Relaxed structures: P-3m1 Pr2O3(0001) on I-42d CuInS2(101)

8 cells of Pr2O3(0001) on 3 of CuInS2(101), with [1-100] along [11-1]; the film is strained by +0.8% and −2.9% in the plane and +1.6% along its normal. The learned potential PET-MAD placed the film on the substrate, for up to three pairs of terminations. DFT then relaxed up to 6 Å on each side of the interface, with the rest of the substrate held and the rest of the film rigid, and the same atoms of each slab alone.

The interface (30 Cu, 30 In, 72 O, 48 Pr and 60 S atoms), relaxed in r2SCAN+rVV10:
240
Lattice="-2.7485 6.1944 0 -13.7427 -6.1944 0 0 0 56" pbc="T T F"
S -12.278 -4.136 6.786
S -9.529 2.058 6.786
S -4.032 2.058 6.786
Cu -13.749 -5.532 7.423
Cu -11 0.662 7.423
Cu -5.503 0.662 7.423
Cu -13.433 -2.775 8.074
Cu -7.936 -2.775 8.074
Cu -5.187 3.42 8.074
S -12.501 -0.626 8.253
S -7.004 -0.626 8.253
S -1.507 -0.626 8.253
In -11.098 -4.754 8.834
In -8.35 1.441 8.834
In -2.853 1.441 8.834
S -15.016 -2.957 9.618
S -9.519 -2.957 9.618
S -6.77 3.237 9.618
In -10.993 -1.04 10.202
In -5.496 -1.04 10.202
In -2.747 5.154 10.202
S -12.349 -5.336 10.941
S -9.6 0.859 10.941
S -4.103 0.859 10.941
Cu -13.73 -3.565 11.424
Cu -8.233 -3.566 11.424
Cu -5.484 2.629 11.424
S -12.528 -1.709 12.036
S -7.031 -1.709 12.036
S -4.282 4.486 12.036
Cu -13.743 0.145 12.652
Cu -8.246 0.145 12.652
Cu -2.749 0.145 12.652
S -9.62 -4.267 13.124
S -6.871 1.927 13.124
S -1.374 1.927 13.124
In -10.994 -2.343 13.883
In -5.497 -2.343 13.883
In -2.749 3.852 13.883
S -14.957 -0.489 14.499
S -9.46 -0.489 14.499
S -3.963 -0.489 14.499
In -13.743 -4.83 15.115
In -10.994 1.364 15.115
In -5.497 1.364 15.115
S -12.368 -2.906 15.873
S -6.871 -2.906 15.873
S -4.123 3.289 15.873
Cu -13.743 -1.123 16.346
Cu -8.246 -1.123 16.346
Cu -2.748 -1.123 16.346
S -12.528 0.73 16.962
S -7.031 0.73 16.962
S -1.534 0.73 16.962
Cu -10.994 -3.611 17.578
Cu -8.246 2.584 17.578
Cu -2.749 2.584 17.578
S -15.117 -1.828 18.051
S -9.62 -1.828 18.051
S -4.123 -1.828 18.051
In -13.743 -6.098 18.809
In -10.994 0.097 18.809
In -5.497 0.096 18.809
S -12.209 -4.244 19.425
S -9.46 1.95 19.425
S -3.963 1.95 19.425
In -13.743 -2.391 20.041
In -8.246 -2.391 20.041
In -5.497 3.803 20.041
S -12.368 -0.467 20.8
S -6.871 -0.467 20.8
S -1.374 -0.467 20.8
Cu -10.994 -4.878 21.273
Cu -8.246 1.316 21.273
Cu -2.749 1.316 21.273
S -9.78 -3.025 21.888
S -7.031 3.17 21.888
S -1.534 3.17 21.888
Cu -10.994 -1.171 22.504
Cu -5.497 -1.171 22.504
Cu -2.749 5.023 22.504
S -15.117 0.611 22.977
S -9.62 0.611 22.977
S -4.123 0.611 22.977
In -13.743 -3.659 23.736
In -8.246 -3.659 23.736
In -5.497 2.536 23.736
S -12.209 -1.805 24.352
S -6.712 -1.805 24.352
S -3.963 4.389 24.352
In -13.743 0.048 24.967
In -8.246 0.048 24.967
In -2.749 0.048 24.967
S -9.622 -4.225 25.725
S -6.91 2.002 25.702
S -1.336 1.934 25.765
Cu -5.512 -2.408 26.221
Cu -2.744 3.711 26.191
Cu -11.074 -2.505 26.257
S -15.242 -0.645 26.803
S -9.8 -0.632 26.75
S -4.329 -0.522 26.813
Cu -10.953 1.256 27.372
Cu -13.782 -5.048 27.515
Cu -5.614 1.298 27.451
S -6.908 -3.109 27.918
S -4.197 3.074 27.865
S -12.307 -3.335 28.043
In -13.657 -1.324 28.607
In -8.249 -1.129 28.606
In -2.716 -1.107 28.585
S -12.007 0.413 29.235
S -6.808 0.721 29.296
S -1.278 0.72 29.446
In -2.78 2.623 29.833
In -10.704 -3.928 29.885
In -8.351 2.552 29.944
S -15.4 -1.401 30.332
S -9.65 -1.755 30.55
S -6.613 4.284 30.623
O -10.65 -4.772 31.844
O -3.3 2.12 31.827
O -9.368 2.565 31.79
O -13.343 -2.796 32.328
O -6.696 0.332 32.393
Pr -12.406 -0.785 32.579
Pr -2.483 0.017 32.868
Pr -5.799 -1.649 32.996
Pr -5.422 2.211 32.99
Pr -12.659 -4.819 33.081
Pr -9.281 -3.203 33.095
Pr -8.851 0.624 33.081
Pr -1.893 3.725 33.074
O -3.075 5.719 33.169
O -10.347 -1.166 33.504
O -6.31 4.308 33.548
O -14.122 -0.676 34.244
O -4.511 0.498 34.337
O -11.075 1.309 34.347
O -7.697 -1.702 34.436
O -1.191 1.821 34.396
O -7.707 2.085 34.547
O -11.268 -3.56 34.564
O -3.891 3.507 34.63
Pr -13.423 -2.956 36.038
Pr -10.037 -1.428 35.984
Pr -6.605 0.215 36.034
Pr -13.104 0.943 36.019
Pr -3.163 1.773 36.038
Pr -9.687 2.531 36.045
Pr -6.208 3.988 35.965
Pr -2.86 5.528 35.95
O -5.647 -1.813 36.635
O -2.25 -0.353 36.602
O -12.613 -5.022 36.654
O -9.149 -3.383 36.744
O -12.191 -1.124 36.665
O -8.836 0.413 36.652
O -1.843 3.628 36.717
O -5.392 2.009 36.76
O -13.454 -2.946 38.469
O -10.019 -1.398 38.469
O -6.583 0.151 38.469
O -13.111 0.925 38.469
O -3.147 1.699 38.469
O -9.675 2.474 38.469
O -6.239 4.022 38.469
O -2.804 5.571 38.469
Pr -12.561 -4.975 39.137
Pr -9.125 -3.426 39.137
Pr -5.69 -1.877 39.137
Pr -12.218 -1.103 39.137
Pr -2.254 -0.329 39.137
Pr -8.782 0.445 39.137
Pr -5.346 1.994 39.137
Pr -1.911 3.543 39.137
O -11.286 -3.192 40.657
O -7.85 -1.643 40.657
O -14.378 -0.869 40.657
O -4.414 -0.094 40.657
O -10.942 0.68 40.657
O -0.979 1.454 40.657
O -7.506 2.228 40.657
O -4.071 3.777 40.657
Pr -13.447 -2.956 42.178
Pr -10.011 -1.408 42.178
Pr -6.575 0.141 42.178
Pr -13.103 0.915 42.178
Pr -3.14 1.69 42.178
Pr -9.668 2.464 42.178
Pr -6.232 4.012 42.178
Pr -2.796 5.561 42.178
O -12.554 -4.986 42.847
O -9.118 -3.437 42.847
O -5.683 -1.889 42.847
O -12.211 -1.114 42.847
O -2.247 -0.34 42.847
O -8.775 0.434 42.847
O -5.339 1.983 42.847
O -1.904 3.532 42.847
O -13.442 -2.962 44.635
O -10.006 -1.413 44.635
O -6.571 0.135 44.635
O -13.098 0.909 44.635
O -3.135 1.684 44.635
O -9.663 2.458 44.635
O -6.227 4.006 44.635
O -2.791 5.555 44.635
Pr -12.551 -4.994 45.336
Pr -9.115 -3.446 45.336
Pr -5.68 -1.897 45.336
Pr -12.207 -1.123 45.336
Pr -2.244 -0.349 45.336
Pr -8.772 0.426 45.336
Pr -5.336 1.974 45.336
Pr -1.9 3.523 45.336
O -11.259 -3.225 46.874
O -7.823 -1.676 46.874
O -14.351 -0.902 46.874
O -4.387 -0.127 46.874
O -10.915 0.647 46.874
O -0.952 1.421 46.874
O -7.479 2.195 46.874
O -4.044 3.744 46.874
Pr -13.396 -3.039 48.445
Pr -9.961 -1.49 48.445
Pr -6.525 0.059 48.445
Pr -13.053 0.833 48.445
Pr -3.089 1.607 48.445
Pr -9.617 2.381 48.445
Pr -6.181 3.93 48.445
Pr -2.746 5.479 48.445
O -12.5 -5.073 49.126
O -9.064 -3.525 49.126
O -5.629 -1.976 49.126
O -12.156 -1.202 49.126
O -2.193 -0.428 49.126
O -8.721 0.347 49.126
O -5.285 1.895 49.126
O -1.849 3.444 49.126

The strained slab of P-3m1 Pr2O3(0001) alone (72 O and 48 Pr atoms), relaxed in r2SCAN+rVV10:
120
Lattice="-2.7485 6.1944 0 -13.7427 -6.1944 0 0 0 30.24" pbc="T T F"
O -13.519 -2.862 6.766
O -10.083 -1.314 6.766
O -6.647 0.235 6.766
O -13.175 1.009 6.766
O -3.212 1.783 6.766
O -9.74 2.558 6.766
O -6.304 4.106 6.766
O -2.868 5.655 6.766
Pr -12.627 -4.89 7.434
Pr -9.191 -3.341 7.434
Pr -5.755 -1.793 7.434
Pr -12.283 -1.018 7.434
Pr -2.32 -0.244 7.434
Pr -8.847 0.53 7.434
Pr -5.412 2.079 7.434
Pr -1.976 3.627 7.434
O -11.317 -3.166 8.978
O -7.881 -1.617 8.978
O -14.409 -0.843 8.978
O -4.446 -0.069 8.978
O -10.974 0.706 8.978
O -1.01 1.48 8.978
O -7.538 2.254 8.978
O -4.102 3.803 8.978
Pr -13.465 -2.953 10.492
Pr -10.03 -1.404 10.492
Pr -6.594 0.145 10.492
Pr -13.122 0.919 10.492
Pr -3.158 1.693 10.492
Pr -9.686 2.468 10.492
Pr -6.25 4.016 10.492
Pr -2.815 5.565 10.492
O -12.572 -4.983 11.168
O -9.136 -3.435 11.168
O -5.7 -1.886 11.168
O -12.228 -1.112 11.168
O -2.264 -0.337 11.168
O -8.792 0.437 11.168
O -5.357 1.985 11.168
O -1.921 3.534 11.168
O -13.455 -2.967 12.93
O -10.02 -1.419 12.93
O -6.584 0.13 12.93
O -13.112 0.904 12.93
O -3.148 1.678 12.93
O -9.676 2.453 12.93
O -6.24 4.001 12.93
O -2.805 5.55 12.93
Pr -12.562 -4.996 13.598
Pr -9.127 -3.447 13.598
Pr -5.691 -1.898 13.598
Pr -12.219 -1.124 13.598
Pr -2.255 -0.35 13.598
Pr -8.783 0.424 13.598
Pr -5.347 1.973 13.598
Pr -1.912 3.521 13.598
O -11.287 -3.213 15.118
O -7.851 -1.664 15.118
O -14.379 -0.89 15.118
O -4.415 -0.115 15.118
O -10.943 0.659 15.118
O -0.98 1.433 15.118
O -7.508 2.207 15.118
O -4.072 3.756 15.118
Pr -13.448 -2.977 16.639
Pr -10.012 -1.429 16.639
Pr -6.577 0.12 16.639
Pr -13.104 0.894 16.639
Pr -3.141 1.669 16.639
Pr -9.669 2.443 16.639
Pr -6.233 3.991 16.639
Pr -2.797 5.54 16.639
O -12.555 -5.007 17.308
O -9.12 -3.458 17.308
O -5.684 -1.909 17.308
O -12.212 -1.135 17.308
O -2.248 -0.361 17.308
O -8.776 0.413 17.308
O -5.34 1.962 17.308
O -1.905 3.511 17.308
O -13.443 -2.983 19.096
O -10.007 -1.435 19.096
O -6.572 0.114 19.096
O -13.1 0.888 19.096
O -3.136 1.663 19.096
O -9.664 2.437 19.096
O -6.228 3.985 19.096
O -2.793 5.534 19.096
Pr -12.552 -5.015 19.797
Pr -9.116 -3.467 19.797
Pr -5.681 -1.918 19.797
Pr -12.209 -1.144 19.797
Pr -2.245 -0.37 19.797
Pr -8.773 0.405 19.797
Pr -5.337 1.953 19.797
Pr -1.902 3.502 19.797
O -11.26 -3.246 21.335
O -7.824 -1.697 21.335
O -14.352 -0.923 21.335
O -4.388 -0.148 21.335
O -10.916 0.626 21.335
O -0.953 1.4 21.335
O -7.481 2.174 21.335
O -4.045 3.723 21.335
Pr -13.397 -3.06 22.906
Pr -9.962 -1.511 22.906
Pr -6.526 0.038 22.906
Pr -13.054 0.812 22.906
Pr -3.09 1.586 22.906
Pr -9.618 2.36 22.906
Pr -6.183 3.909 22.906
Pr -2.747 5.458 22.906
O -12.501 -5.094 23.587
O -9.065 -3.546 23.587
O -5.63 -1.997 23.587
O -12.157 -1.223 23.587
O -2.194 -0.449 23.587
O -8.722 0.326 23.587
O -5.286 1.874 23.587
O -1.85 3.423 23.587

The interface (30 Cu, 30 In, 72 O, 48 Pr and 60 S atoms), relaxed in r2SCAN+rVV10:
240
Lattice="-2.7485 6.1944 0 -13.7427 -6.1944 0 0 0 56" pbc="T T F"
S -12.39 -0.529 6.715
S -6.893 -0.529 6.715
S -1.396 -0.528 6.715
S -14.881 -2.906 7.916
S -9.383 -2.906 7.916
S -6.635 3.288 7.916
In -13.353 1.217 8
In -7.856 1.217 8
In -2.358 1.217 8
In -10.977 -1.175 8.58
In -5.48 -1.175 8.58
In -2.731 5.019 8.58
S -12.477 -5.368 9.497
S -9.729 0.827 9.497
S -4.232 0.827 9.497
Cu -13.845 -3.522 9.855
Cu -8.348 -3.522 9.855
Cu -5.6 2.672 9.855
S -12.506 -1.733 10.499
S -7.009 -1.733 10.499
S -4.26 4.461 10.499
Cu -13.725 0.115 11.101
Cu -8.227 0.115 11.101
Cu -2.73 0.115 11.101
S -9.634 -4.272 11.611
S -6.885 1.922 11.611
S -1.388 1.922 11.611
In -10.994 -2.343 12.359
In -5.497 -2.343 12.359
In -2.749 3.852 12.359
S -14.957 -0.489 12.975
S -9.46 -0.489 12.975
S -3.963 -0.489 12.975
In -13.743 -4.83 13.591
In -10.994 1.364 13.591
In -5.497 1.364 13.591
S -12.368 -2.906 14.349
S -6.871 -2.906 14.349
S -4.123 3.289 14.349
Cu -13.743 -1.123 14.822
Cu -8.246 -1.123 14.822
Cu -2.748 -1.123 14.822
S -12.528 0.73 15.438
S -7.031 0.73 15.438
S -1.534 0.73 15.438
Cu -10.994 -3.611 16.054
Cu -8.246 2.584 16.054
Cu -2.749 2.584 16.054
S -15.117 -1.828 16.526
S -9.62 -1.828 16.526
S -4.123 -1.828 16.526
In -13.743 -6.098 17.285
In -10.994 0.097 17.285
In -5.497 0.096 17.285
S -12.209 -4.244 17.901
S -9.46 1.95 17.901
S -3.963 1.95 17.901
In -13.743 -2.391 18.517
In -8.246 -2.391 18.517
In -5.497 3.803 18.517
S -12.368 -0.467 19.276
S -6.871 -0.467 19.276
S -1.374 -0.467 19.276
Cu -10.994 -4.878 19.748
Cu -8.246 1.316 19.748
Cu -2.749 1.316 19.748
S -9.78 -3.025 20.364
S -7.031 3.17 20.364
S -1.534 3.17 20.364
Cu -10.994 -1.171 20.98
Cu -5.497 -1.171 20.98
Cu -2.749 5.023 20.98
S -15.117 0.611 21.453
S -9.62 0.611 21.453
S -4.123 0.611 21.453
In -13.743 -3.659 22.212
In -8.246 -3.659 22.212
In -5.497 2.536 22.212
S -12.209 -1.805 22.827
S -6.712 -1.805 22.827
S -3.963 4.389 22.827
In -13.743 0.048 23.443
In -8.246 0.048 23.443
In -2.749 0.048 23.443
S -9.62 -4.222 24.202
S -6.871 1.973 24.202
S -1.374 1.973 24.202
Cu -10.994 -2.439 24.675
Cu -5.497 -2.439 24.675
Cu -2.749 3.755 24.675
S -15.277 -0.586 25.291
S -9.78 -0.586 25.291
S -4.282 -0.586 25.291
Cu -13.767 -4.947 25.922
Cu -10.951 1.292 25.859
Cu -5.52 1.261 25.936
S -12.411 -3.135 26.331
S -4.104 3.022 26.395
S -9.596 3.057 26.395
In -8.181 -1.179 27.088
In -5.513 4.917 27.137
In -13.761 -1.23 27.163
S -12.227 0.671 27.65
S -1.232 0.587 27.767
S -6.761 0.716 27.822
In -10.972 -3.638 28.277
In -2.791 2.442 28.432
In -8.434 2.475 28.536
S -9.668 -1.627 29.012
S -4.175 -1.792 29.129
S -15.102 -1.844 29.192
Cu -10.704 0.345 29.241
Cu -13.361 -5.971 29.256
Cu -5.219 0.22 29.353
S -12.112 -4.43 30.234
S -4.009 1.742 30.44
Cu -13.998 -3.232 30.453
S -9.9 1.982 30.497
Cu -5.749 3.081 30.477
Cu -8.823 -2.793 30.765
O -10.152 -2.328 32.122
O -6.884 -0.633 32.175
O -6.624 3.2 32.231
O -3.207 4.831 32.177
O -13.982 -3.782 32.348
O -13.347 -0.008 32.529
Pr -6.068 -2.63 33.04
Pr -12.432 -2.038 32.992
Pr -15.642 0.35 32.961
Pr -9.03 -0.443 33.099
Pr -5.74 1.166 33.073
Pr -2.35 2.88 33.078
Pr -5.305 5.007 33.136
Pr -12.274 1.86 33.226
O -3.485 0.902 33.516
O -10.022 1.628 33.568
O -11.626 -4 34.456
O -8.251 -2.122 34.532
O -14.746 -1.799 34.525
O -4.512 3.297 34.526
O -4.853 -1.313 34.59
O -11.279 -0.662 34.593
O -7.49 1.189 34.632
O -0.935 0.384 34.658
Pr -13.695 -3.964 36.109
Pr -10.279 -2.316 36.134
Pr -6.818 -0.798 36.146
Pr -13.35 -0.143 36.108
Pr -3.37 0.721 36.054
Pr -9.87 1.48 36.053
Pr -6.497 3.076 36.139
Pr -3.06 4.662 36.142
O -12.103 1.757 36.57
O -2.164 2.552 36.712
O -12.49 -2.114 36.844
O -9.039 -0.492 36.837
O -15.492 0.264 36.84
O -5.518 1.045 36.774
O -8.72 3.304 36.797
O -5.275 4.939 36.822
O -13.686 -3.93 38.568
O -10.25 -2.382 38.568
O -6.814 -0.833 38.568
O -13.342 -0.059 38.568
O -3.378 0.715 38.568
O -9.906 1.49 38.568
O -6.471 3.038 38.568
O -3.035 4.587 38.568
Pr -12.449 -2.087 39.236
Pr -9.013 -0.539 39.236
Pr -15.541 0.236 39.236
Pr -5.578 1.01 39.236
Pr -12.105 1.784 39.236
Pr -2.142 2.558 39.236
Pr -8.67 3.333 39.236
Pr -5.234 4.881 39.236
O -11.517 -4.176 40.756
O -8.081 -2.627 40.756
O -14.609 -1.853 40.756
O -4.646 -1.079 40.756
O -11.173 -0.304 40.756
O -1.21 0.47 40.756
O -7.738 1.244 40.756
O -4.302 2.793 40.756
Pr -13.678 -3.94 42.276
Pr -10.242 -2.392 42.276
Pr -6.807 -0.843 42.276
Pr -13.335 -0.069 42.276
Pr -3.371 0.705 42.276
Pr -9.899 1.48 42.276
Pr -6.463 3.028 42.276
Pr -3.027 4.577 42.276
O -12.442 -2.098 42.946
O -9.006 -0.55 42.946
O -15.534 0.225 42.946
O -5.571 0.999 42.946
O -12.098 1.773 42.946
O -2.135 2.547 42.946
O -8.663 3.322 42.946
O -5.227 4.87 42.946
O -13.673 -3.946 44.734
O -10.238 -2.398 44.734
O -6.802 -0.849 44.734
O -13.33 -0.075 44.734
O -3.366 0.7 44.734
O -9.894 1.474 44.734
O -6.458 3.022 44.734
O -3.023 4.571 44.734
Pr -12.439 -2.107 45.434
Pr -9.003 -0.558 45.434
Pr -15.531 0.216 45.434
Pr -5.567 0.99 45.434
Pr -12.095 1.764 45.434
Pr -2.132 2.539 45.434
Pr -8.66 3.313 45.434
Pr -5.224 4.862 45.434
O -11.49 -4.209 46.973
O -8.054 -2.66 46.973
O -14.582 -1.886 46.973
O -4.619 -1.112 46.973
O -11.147 -0.337 46.973
O -1.183 0.437 46.973
O -7.711 1.211 46.973
O -4.275 2.76 46.973
Pr -13.628 -4.023 48.544
Pr -10.192 -2.474 48.544
Pr -6.756 -0.926 48.544
Pr -13.284 -0.151 48.544
Pr -3.321 0.623 48.544
Pr -9.848 1.397 48.544
Pr -6.413 2.946 48.544
Pr -2.977 4.495 48.544
O -12.388 -2.186 49.224
O -8.952 -0.638 49.224
O -15.48 0.137 49.224
O -5.516 0.911 49.224
O -12.044 1.685 49.224
O -2.081 2.46 49.224
O -8.608 3.234 49.224
O -5.173 4.782 49.224
